Relaxed surfaces of AgBiS2 (R-3m)

Miller indices refer to the conventional cell with roughly a = 4.0 Å, c = 18.8 Å. A slab's termination, or an adsorbate's site, needn't be the most stable one. Unless it was free, the lattice is the bulk crystal's, which may come from another functional.

A (0001) slab with BiS2 beyond the crystal's formula (1 Ag, 2 Bi and 4 S atoms), relaxed in r2SCAN+rVV10:
7
Lattice="4.0109 0 0 -2.0054 3.4735 0 0 0 23.9938" pbc="T T F"
S 0 0 7.414
Bi 0 2.316 8.863
S 2.005 1.158 10.605
Ag 0 0 11.997
S 0 2.316 13.389
Bi 2.005 1.158 15.131
S 0 0 16.58

A (0001) slab (4 Ag, 4 Bi and 8 S atoms), relaxed in r2SCAN+rVV10 with the first 6 atoms held:
16
Lattice="4.0109 0 0 0 6.947 0 0 0 27.0128" pbc="T T F"
S 0 0 11.997
S 2.005 3.474 11.997
Ag 0 2.316 13.506
Ag 2.005 5.789 13.506
S 2.005 1.158 15.016
S 0 4.631 15.016
Ag 0 0.044 7.879
S 2.005 5.7 8.672
S 0 2.375 8.764
Bi 2.005 1.234 10.322
Bi 0 4.665 10.4
Bi 2.005 3.44 16.613
Bi 0 6.871 16.691
S 2.005 5.73 18.248
S 0 2.405 18.341
Ag 2.005 1.114 19.134
